Relaxed crystal structures

USn3 (Pm-3m), relaxed in PBE:
{"group": "Pm-3m", "cell": {"a": 4.64}, "sites": [["U", "1a", 0, 0, 0], ["Sn", "3c", 0, 0.5, 0.5]]}

K5UP4 (Cmc21), relaxed in PBE:
{"group": "Cmc2_1", "cell": {"a": 11.239, "b": 17.292, "c": 8.079}, "sites": [["U", "4a", 0, 0.3142, 0.25], ["P", "4a", 0, 0.3523, 0.5501], ["P", "4a", 0, 0.1855, 0.1037], ["P", "8b", 0.1775, 0.3916, 0.1455], ["K", "8b", 0.2883, 0.4424, 0.5081], ["K", "4a", 0, 0.5256, 0.3588], ["K", "8b", 0.3174, 0.2338, 0.3144]]}

NaUSn6 (Fm-3m), relaxed in PBE:
{"group": "Fm-3m", "cell": {"a": 9.348}, "sites": [["U", "4a", 0, 0, 0], ["Na", "4b", 0.5, 0.5, 0.5], ["Sn", "24d", 0, 0.25, 0.25]]}

CaUSn6 (Fm-3m), relaxed in PBE:
{"group": "Fm-3m", "cell": {"a": 9.383}, "sites": [["U", "4a", 0, 0, 0], ["Ca", "4b", 0.5, 0.5, 0.5], ["Sn", "24d", 0, 0.25, 0.25]]}
